Relaxed surfaces of Ti6TlBi (Pm-3)

Miller indices refer to the conventional cell with roughly a = 5.3 Å. A slab's termination, or an adsorbate's site, needn't be the most stable one. Unless it was free, the lattice is the bulk crystal's, which may come from another functional.

A (100) slab (2 Bi, 12 Ti and 2 Tl atoms, net moment 13.4 μB), relaxed in r2SCAN with the first 8 atoms held:
16
Lattice="5.3113 0 0 0 5.3113 0 0 0 23.9717" pbc="T T F"
Ti 0 2.656 9.96
Ti 1.305 0 11.31
Ti 4.007 0 11.31
Bi 2.656 2.656 11.31
Ti 0 2.656 12.661
Tl 0 0 13.966
Ti 2.656 1.305 13.966
Ti 2.656 4.007 13.966
Ti 0 2.656 7.515
Tl 0 0 8.57
Ti 2.656 1.334 8.741
Ti 2.656 3.977 8.741
Ti 0 2.656 15.384
Ti 1.415 0 16.354
Ti 3.897 0 16.354
Bi 2.656 2.656 16.833

A (100) slab (4 Bi, 24 Ti and 4 Tl atoms, net moment 27.3 μB), relaxed in r2SCAN with the first 14 atoms held:
32
Lattice="7.5113 0 0 0 7.5113 0 0 0 25.3226" pbc="T T F"
Bi 3.756 0 11.31
Ti 6.589 0.923 11.31
Ti 4.678 2.833 11.31
Bi 0 3.756 11.31
Ti 2.833 4.678 11.31
Ti 0.923 6.589 11.31
Ti 1.878 1.878 12.661
Ti 5.633 5.633 12.661
Tl 0 0 13.966
Ti 4.711 0.955 13.966
Ti 6.556 2.8 13.966
Tl 3.756 3.756 13.966
Ti 0.955 4.711 13.966
Ti 2.8 6.556 13.966
Ti 1.878 1.878 7.513
Tl 3.837 3.837 8.531
Tl 7.429 7.429 8.531
Ti 4.613 1.059 8.796
Ti 6.654 2.697 8.796
Ti 1.059 4.613 8.796
Ti 2.697 6.654 8.796
Ti 1.878 1.878 9.934
Ti 5.633 5.633 9.897
Ti 5.633 5.633 15.244
Ti 1.878 1.878 15.272
Ti 6.466 0.83 16.437
Ti 4.801 2.925 16.437
Ti 2.925 4.801 16.437
Ti 0.83 6.466 16.437
Bi 3.636 0.12 16.829
Bi 0.12 3.636 16.829
Ti 5.633 5.633 17.672

A (211) slab (5 Bi, 30 Ti and 5 Tl atoms, net moment 25.2 μB), relaxed in r2SCAN:
40
Lattice="7.5113 0 0 0 9.1994 0 0 0 24.4763" pbc="T T F"
Bi 3.924 1.408 7.711
Ti 1.171 2.372 7.69
Ti 6.36 6.862 7.7
Tl 3.657 5.987 7.782
Ti 5.755 3.766 7.901
Ti 1.894 8.288 7.955
Ti 6.739 0.774 8.518
Ti 0.857 5.323 8.571
Ti 2.832 3.812 9.517
Ti 4.721 8.413 9.534
Ti 1.966 0.811 9.942
Ti 5.602 5.376 9.955
Tl 7.489 3.066 10.171
Bi 0.036 7.68 10.179
Ti 2.86 6.888 10.544
Ti 4.685 2.259 10.588
Ti 6.503 0.776 11.657
Ti 0.965 5.338 11.699
Tl 3.756 0 12.238
Ti 1.902 2.28 12.212
Bi 3.756 4.6 12.238
Ti 5.609 6.919 12.264
Ti 6.547 3.862 12.778
Ti 1.008 8.423 12.819
Ti 4.651 2.312 13.932
Ti 2.826 6.941 13.889
Bi 7.476 1.519 14.297
Tl 0.022 6.133 14.306
Ti 1.909 3.824 14.521
Ti 5.546 8.389 14.534
Ti 2.79 0.786 14.942
Ti 4.679 5.388 14.959
Ti 6.655 3.876 15.905
Ti 0.773 8.425 15.958
Ti 5.617 0.911 16.521
Ti 1.756 5.434 16.576
Tl 3.854 3.212 16.694
Ti 1.152 2.338 16.776
Ti 6.34 6.828 16.786
Bi 3.587 7.792 16.765

A (201) slab (10 Bi, 60 Ti and 10 Tl atoms, net moment 61.7 μB), relaxed in r2SCAN:
80
Lattice="5.3113 0 0 0 23.7528 0 0 0 26.5764" pbc="T T F"
Bi 2.656 1.377 7.288
Ti 2.656 8.403 8.228
Ti 2.656 20.219 8.246
Tl 0 9.686 8.352
Tl 0 21.523 8.382
Ti 0 0.799 8.48
Ti 0 6.792 8.635
Ti 0 12.646 8.6
Ti 0 18.627 8.654
Ti 1.297 3.538 8.765
Ti 4.014 3.538 8.765
Ti 1.297 15.355 8.808
Ti 4.014 15.355 8.808
Ti 2.656 22.662 9.066
Ti 2.656 10.76 9.171
Bi 2.656 5.932 9.671
Bi 2.656 17.761 9.695
Ti 2.656 1.232 10.301
Ti 2.656 13.103 10.321
Ti 0 23.197 10.803
Ti 0 5.391 10.893
Ti 1.295 8.352 10.869
Ti 4.017 8.352 10.869
Ti 0 11.307 10.863
Ti 0 17.233 10.922
Ti 1.299 20.19 10.868
Ti 4.013 20.19 10.868
Tl 0 2.362 10.996
Tl 0 14.222 11.071
Ti 2.656 3.561 11.502
Ti 2.656 15.413 11.541
Bi 2.656 10.707 12.108
Bi 2.656 22.57 12.052
Ti 2.656 5.948 12.686
Ti 2.656 17.812 12.71
Ti 0 21.929 13.245
Ti 1.329 1.181 13.251
Ti 3.982 1.181 13.251
Ti 0 4.205 13.281
Tl 0 7.126 13.288
Ti 0 10.047 13.296
Ti 1.329 13.071 13.325
Ti 3.982 13.071 13.325
Ti 0 16.075 13.332
Tl 0 19.002 13.288
Ti 2.656 8.303 13.891
Ti 2.656 20.192 13.867
Bi 2.656 3.544 14.468
Bi 2.656 15.434 14.525
Ti 2.656 22.591 15.036
Ti 2.656 10.69 15.075
Tl 0 0.03 15.505
Tl 0 11.889 15.58
Ti 0 2.945 15.714
Ti 1.295 5.9 15.708
Ti 4.017 5.9 15.708
Ti 0 8.861 15.683
Ti 1.299 17.814 15.708
Ti 4.013 17.814 15.708
Ti 0 20.772 15.654
Ti 0 14.808 15.773
Ti 2.656 1.149 16.256
Ti 2.656 13.02 16.275
Bi 2.656 8.319 16.905
Bi 2.656 20.243 16.881
Ti 2.656 3.492 17.406
Ti 2.656 15.343 17.51
Ti 1.297 10.713 17.812
Ti 4.014 10.713 17.812
Ti 1.297 22.65 17.769
Ti 4.014 22.65 17.769
Ti 0 7.46 17.942
Ti 0 19.377 17.922
Ti 0 1.606 17.977
Ti 0 13.452 18.096
Tl 0 4.566 18.224
Tl 0 16.481 18.195
Ti 2.656 5.849 18.348
Ti 2.656 17.786 18.331
Bi 2.656 12.874 19.289

A (210) slab (10 Bi, 60 Ti and 10 Tl atoms, net moment 49.9 μB), relaxed in r2SCAN:
80
Lattice="5.3113 0 0 0 23.7528 0 0 0 26.5764" pbc="T T F"
Tl 0 23.598 7.4
Bi 2.656 15.375 8.209
Bi 2.656 3.55 8.251
Ti 0 4.903 8.335
Ti 0 16.731 8.285
Ti 2.656 0.441 8.541
Ti 2.656 12.202 8.53
Ti 2.656 18.393 8.616
Ti 2.656 6.596 8.665
Ti 1.373 21.381 8.688
Ti 3.939 21.381 8.688
Ti 1.375 9.592 8.762
Ti 3.937 9.592 8.762
Ti 0 2.337 9.075
Ti 0 14.252 9.156
Tl 0 7.253 9.793
Tl 0 19.074 9.77
Ti 0 11.833 10.196
Ti 0 0.009 10.292
Ti 2.656 1.807 10.76
Ti 2.656 13.711 10.776
Ti 1.314 16.588 10.85
Ti 3.997 16.588 10.85
Ti 1.31 4.754 10.87
Ti 4.001 4.754 10.87
Ti 2.656 7.716 10.92
Ti 2.656 19.547 10.901
Bi 2.656 22.571 11.008
Bi 2.656 10.742 11.056
Ti 0 9.556 11.638
Ti 0 21.382 11.586
Tl 0 2.374 12.018
Tl 0 14.19 12.055
Ti 0 19.062 12.739
Ti 0 7.185 12.752
Ti 2.656 2.95 13.202
Ti 2.656 14.839 13.19
Ti 1.281 0.034 13.267
Ti 4.03 0.034 13.267
Bi 2.656 5.938 13.288
Ti 1.281 11.842 13.309
Ti 4.03 11.842 13.309
Bi 2.656 17.815 13.288
Ti 2.656 8.927 13.374
Ti 2.656 20.79 13.387
Ti 0 4.691 13.825
Ti 0 16.567 13.838
Tl 0 21.44 14.521
Tl 0 9.503 14.559
Ti 0 2.321 14.939
Ti 0 14.247 14.99
Bi 2.656 1.135 15.52
Bi 2.656 13.058 15.568
Ti 2.656 4.16 15.656
Ti 1.31 7.122 15.706
Ti 4.001 7.122 15.706
Ti 2.656 16.082 15.676
Ti 1.314 19.041 15.727
Ti 3.997 19.041 15.727
Ti 2.656 10.069 15.817
Ti 2.656 21.918 15.8
Ti 0 11.868 16.284
Ti 0 0.043 16.381
Tl 0 4.623 16.784
Tl 0 16.556 16.807
Ti 0 21.377 17.421
Ti 0 9.539 17.502
Ti 1.375 2.284 17.814
Ti 3.937 2.284 17.814
Ti 2.656 5.28 17.911
Ti 1.373 14.248 17.888
Ti 3.939 14.248 17.888
Ti 2.656 11.435 18.036
Ti 2.656 17.236 17.96
Ti 2.656 23.427 18.047
Ti 0 6.973 18.242
Bi 2.656 8.327 18.326
Ti 0 18.898 18.292
Bi 2.656 20.254 18.367
Tl 0 12.031 19.177

A (111) slab (8 Bi, 48 Ti and 8 Tl atoms, net moment 39.9 μB), relaxed in r2SCAN:
64
Lattice="7.5113 0 0 0 13.0099 0 0 0 26.9659" pbc="T T F"
Tl 0.041 0.108 7.491
Ti 5.478 2.278 8.234
Ti 6.564 10.241 8.233
Ti 3.011 0.589 8.262
Ti 2.668 3.513 8.324
Ti 6.902 7.25 8.258
Ti 1.641 8.907 8.296
Bi 7.439 4.404 8.675
Bi 3.771 10.83 8.787
Ti 5.626 0.057 9.636
Ti 4.593 4.838 9.609
Ti 1.868 6.616 9.632
Ti 0.973 1.676 9.674
Ti 4.774 8.138 9.673
Ti 0.909 11.377 9.657
Tl 3.77 2.143 10.559
Tl 7.489 8.736 10.588
Ti 6.573 2.768 11.133
Ti 1.849 4.311 11.064
Ti 6.57 5.984 11.097
Ti 2.805 9.233 11.18
Ti 5.562 10.832 11.194
Ti 2.813 12.456 11.168
Bi 3.751 6.502 11.946
Bi 7.497 0.004 11.957
Ti 4.671 0.494 12.75
Ti 1.856 2.199 12.715
Ti 4.76 3.8 12.689
Ti 0.93 7.016 12.714
Ti 5.592 8.711 12.751
Ti 0.983 10.317 12.761
Tl 0.015 4.346 13.439
Tl 3.741 10.832 13.527
Ti 6.596 1.674 14.216
Ti 2.773 4.861 14.204
Ti 5.675 6.467 14.215
Ti 2.826 8.162 14.252
Ti 6.507 11.378 14.277
Ti 1.899 12.979 14.251
Bi 3.77 2.164 15.009
Bi 0.004 8.676 15.02
Ti 0.942 2.722 15.798
Ti 5.705 4.346 15.772
Ti 0.951 5.945 15.786
Ti 4.694 12.41 15.833
Ti 4.697 9.194 15.868
Ti 1.907 10.867 15.902
Tl 7.497 0.025 16.407
Tl 3.778 6.443 16.378
Ti 2.783 0.492 17.292
Ti 5.641 2.111 17.33
Ti 2.846 3.802 17.309
Ti 6.493 7.041 17.293
Ti 1.887 8.562 17.334
Ti 6.674 10.341 17.357
Bi 7.496 4.348 18.179
Bi 3.828 10.775 18.291
Ti 1.088 11.666 18.642
Ti 0.745 1.58 18.704
Ti 4.703 4.937 18.733
Ti 2.114 6.272 18.67
Ti 4.364 7.928 18.707
Ti 5.788 12.901 18.732
Tl 3.715 2.061 19.475

A (110) slab (6 Bi, 36 Ti and 6 Tl atoms, net moment 30.6 μB), relaxed in r2SCAN with the first 20 atoms held:
48
Lattice="5.3113 0 0 0 15.0226 0 0 0 25.9995" pbc="T T F"
Ti 0 4.711 11.106
Ti 2.656 6.589 11.138
Ti 0 12.222 11.106
Ti 2.656 14.1 11.138
Tl 0 0 12.061
Bi 2.656 3.756 12.061
Tl 0 7.511 12.061
Bi 2.656 11.267 12.061
Ti 2.656 0.923 12.983
Ti 0 2.8 13.016
Ti 2.656 8.434 12.983
Ti 0 10.312 13.016
Ti 1.305 5.633 13.939
Ti 4.007 5.633 13.939
Ti 1.305 13.145 13.939
Ti 4.007 13.145 13.939
Ti 0 0.955 14.861
Ti 2.656 2.833 14.894
Ti 0 8.467 14.861
Ti 2.656 10.344 14.894
Ti 0 1.182 7.735
Ti 2.656 2.692 7.722
Bi 2.656 14.843 8.127
Tl 0 3.946 8.244
Bi 2.656 7.549 8.308
Tl 0 11.191 8.453
Ti 2.656 4.731 9.276
Ti 0 6.705 9.273
Ti 2.656 12.128 9.289
Ti 0 14.047 9.289
Ti 1.31 1.841 10.166
Ti 4.001 1.841 10.166
Ti 1.344 9.339 10.258
Ti 3.968 9.339 10.258
Tl 0 3.851 15.719
Bi 2.656 7.415 15.722
Tl 0 11.265 15.875
Bi 2.656 15.019 15.877
Ti 0 14.06 16.61
Ti 2.656 12.15 16.697
Ti 2.656 4.693 16.924
Ti 0 6.606 16.899
Ti 1.303 2.054 17.505
Ti 4.008 2.054 17.505
Ti 1.356 9.246 17.502
Ti 3.955 9.246 17.502
Ti 0 4.45 18.505
Ti 2.656 6.848 18.547

A (221) slab (12 Bi, 72 Ti and 12 Tl atoms, net moment 55.9 μB), relaxed in r2SCAN:
96
Lattice="11.8764 0 0 -4.7506 14.2517 0 0 0 25.3226" pbc="T T F"
Bi 1.154 0.493 7.322
Ti 8.396 6.19 7.633
Ti 5.926 13.154 7.619
Ti 8.176 0.568 8.115
Ti 5.926 7.675 8.087
Tl 2.474 4.894 8.23
Ti 5.522 4.809 8.319
Ti -2.899 11.937 8.329
Tl 0.087 11.863 8.294
Ti -0.435 4.77 8.352
Ti 3.131 11.905 8.38
Ti 10.569 1.51 8.776
Ti 8.22 8.696 8.847
Bi 5.836 1.984 8.997
Ti 0.896 7.447 9.014
Bi 3.502 9.072 8.999
Ti 3.452 0.25 9.108
Ti 8.268 3.852 9.112
Ti 5.972 10.933 9.103
Ti 1.196 2.381 9.586
Ti -1.247 9.452 9.703
Ti -1.763 6.34 9.94
Ti 4.259 6.323 10.006
Ti 1.77 13.439 10.016
Ti -4.141 13.494 10.007
Tl 7.168 6.321 10.229
Tl 4.768 13.433 10.204
Ti 3.53 3.188 10.409
Ti 1.189 10.296 10.5
Ti 1.126 5.403 10.741
Ti 8.237 1.746 10.832
Ti -1.224 12.563 10.811
Bi 10.672 3.56 10.899
Ti 5.894 8.911 10.876
Bi 8.29 10.738 10.981
Ti 5.935 3.917 11.311
Ti 3.558 11.036 11.334
Ti 2.962 7.916 11.724
Tl 2.379 0.826 11.781
Ti 5.312 0.836 11.781
Ti 11.32 0.808 11.791
Tl 0.049 7.922 11.792
Ti 8.997 7.982 11.76
Ti 8.319 4.658 12.216
Ti 5.88 11.827 12.265
Ti 1.199 3.336 12.606
Bi 3.54 5.134 12.633
Ti -1.127 10.469 12.6
Ti 5.878 6.95 12.722
Bi 1.21 12.285 12.69
Ti 3.551 14.082 12.717
Ti -1.129 5.592 13.057
Ti -3.569 12.761 13.107
Ti 4.189 2.332 13.541
Tl 7.122 2.341 13.542
Ti 10.058 2.359 13.532
Tl 4.702 9.497 13.531
Ti 7.63 9.437 13.563
Ti 1.788 9.503 13.599
Ti 1.193 6.383 13.989
Ti -1.185 13.502 14.011
Bi 8.337 6.681 14.342
Ti -1.144 8.508 14.447
Bi 5.955 13.858 14.424
Ti 1.264 1.421 14.491
Ti 5.975 4.855 14.511
Ti 3.624 12.016 14.582
Ti 3.562 7.123 14.823
Ti 1.22 14.231 14.913
Tl -0.017 3.986 15.119
Tl -2.417 11.098 15.094
Ti 8.891 3.925 15.315
Ti 2.981 3.98 15.307
Ti 0.492 11.096 15.317
Ti 6.514 11.079 15.382
Ti 5.998 7.967 15.62
Ti 8.305 0.786 15.736
Ti 6.049 2.917 16.214
Ti -1.221 6.486 16.22
Ti -3.518 13.567 16.21
Bi 3.665 1.183 16.326
Bi 1.248 8.347 16.324
Ti 3.855 9.972 16.309
Ti 10.809 1.657 16.547
Ti 8.407 8.723 16.475
Ti 1.619 5.513 16.943
Ti 7.65 5.482 16.994
Tl 4.663 5.556 17.029
Ti -0.771 12.609 17.003
Ti 5.185 12.648 16.971
Tl 2.277 12.525 17.092
Ti 1.325 2.6 17.208
Ti -1.176 9.744 17.235
Ti -1.176 4.265 17.704
Ti -3.646 11.228 17.689
Bi 8.347 2.674 18.001

A (312) slab (8 Bi, 48 Ti and 8 Tl atoms, net moment 30.6 μB), relaxed in r2SCAN with the first 24 atoms held:
64
Lattice="9.1994 0 0 -3.0665 11.4737 0 0 0 25.7073" pbc="T T F"
Ti 2.287 6.758 11.247
Ti 3.846 9.612 11.26
Ti 0.78 2.063 11.609
Tl 0 4.917 11.621
Bi 4.6 4.917 11.621
Ti -0.78 7.772 11.633
Ti 5.353 0.223 11.982
Ti 6.913 3.077 11.994
Ti 3.846 2.236 12.679
Ti -0.78 10.855 12.667
Ti 6.913 6.161 13.028
Bi 1.533 9.015 13.04
Tl 6.133 9.015 13.04
Ti 8.42 0.396 13.053
Ti 2.287 4.32 13.401
Ti 3.846 7.175 13.414
Ti -0.78 3.48 14.086
Ti 0.78 6.334 14.099
Ti 3.846 10.259 14.448
Bi 1.533 1.639 14.46
Tl 6.133 1.639 14.46
Ti 5.353 4.493 14.472
Ti -0.78 8.418 14.821
Ti 0.78 11.272 14.833
Bi 1.472 3.98 7.322
Tl 5.991 4.18 7.379
Ti 6.855 1.514 7.643
Ti 5.428 6.985 7.742
Ti 3.754 2.168 7.761
Ti -0.579 10.848 8.007
Ti 5.357 10.026 8.446
Ti 0.811 1.347 8.551
Bi -1.385 8.151 8.707
Tl 2.986 8.222 8.705
Ti 3.739 5.369 8.816
Ti 2.295 11.147 8.902
Ti 0.806 6.205 9.114
Ti -0.771 3.445 9.157
Ti 5.351 2.626 9.797
Ti 6.884 5.537 9.855
Ti 2.269 3.69 10.186
Ti 0.834 9.482 10.249
Bi 7.701 0.793 10.287
Tl 3.069 0.866 10.305
Ti 5.367 7.62 10.532
Ti -2.253 10.384 10.481
Ti -2.291 10.457 15.526
Ti 5.277 7.676 15.551
Tl 3.002 5.674 15.795
Ti 3.871 2.771 15.928
Bi -1.501 5.737 15.864
Ti 2.271 8.62 15.896
Ti 8.394 1.092 16.154
Ti 0.817 3.762 16.384
Ti 6.831 3.107 16.838
Ti 5.224 0.439 16.978
Ti 2.12 1.107 17.219
Ti 0.764 6.97 17.181
Tl 0.076 9.841 17.34
Ti 5.334 5.273 17.387
Bi 4.581 10.059 17.402
Ti 6.927 8.151 17.471
Ti 3.721 7.355 17.962
Ti 3.088 3.94 18.156

A (321) slab (8 Bi, 48 Ti and 8 Tl atoms, net moment 42.3 μB), relaxed in r2SCAN with the first 22 atoms held:
64
Lattice="9.1994 0 0 3.0665 11.4737 0 0 0 26.0437" pbc="T T F"
Ti 8.42 5.104 11.596
Ti 6.913 7.987 11.609
Ti 3.846 6.952 11.933
Bi 4.6 9.835 11.945
Tl 9.199 9.835 11.945
Ti 2.287 1.244 11.957
Ti 8.42 0.208 12.281
Ti 6.913 3.091 12.294
Ti 5.353 1.007 13.016
Ti 3.846 3.889 13.028
Ti 0.78 2.854 13.352
Bi 1.533 5.737 13.364
Tl 6.133 5.737 13.364
Ti 11.486 8.619 13.377
Ti 8.42 7.584 13.701
Ti 6.913 10.467 13.713
Ti 5.353 8.383 14.435
Ti 3.846 11.265 14.448
Tl 3.066 1.639 14.784
Bi 7.666 1.639 14.784
Ti 8.42 4.522 14.796
Ti 9.979 10.23 14.772
Bi 10.054 10.546 7.173
Ti 3.393 9.377 7.734
Tl 5.963 10.733 7.674
Ti 8.517 1.408 7.964
Ti 10.031 7.71 8.036
Ti 5.118 1.101 8.142
Ti 4.014 4.038 8.319
Ti 2.419 1.982 8.816
Ti 10.004 4.7 8.766
Bi 7.556 6.458 8.935
Tl 3.203 6.65 9.019
Ti 6.902 3.459 9.137
Ti 8.289 9.361 9.153
Ti 5.338 8.513 9.461
Ti 3.954 11.335 9.641
Ti 6.868 0.557 10.028
Ti 11.428 9.292 10.151
Ti 6.894 11.064 10.52
Bi 4.612 2.449 10.639
Tl 9.231 2.491 10.562
Ti 5.428 5.305 10.564
Ti 2.326 4.395 10.792
Ti 9.963 7.186 10.814
Ti 5.37 3.492 15.205
Ti 3.85 6.345 15.161
Ti 2.353 4.304 15.841
Ti 9.981 7.175 15.905
Ti 5.372 0.557 16.238
Ti 6.893 6.188 16.167
Tl 3.106 9.041 16.199
Bi 7.59 9.137 16.229
Ti 0.746 2.286 16.444
Ti 5.266 11.036 16.641
Ti 8.444 0.202 17.162
Ti 6.952 3.009 17.23
Ti 3.686 2.28 17.45
Ti 5.316 7.796 17.474
Tl 9.274 4.779 17.636
Bi 4.696 4.977 17.811
Ti 9.993 9.38 17.763
Ti 2.249 6.768 17.908
Ti 8.255 7.28 18.342
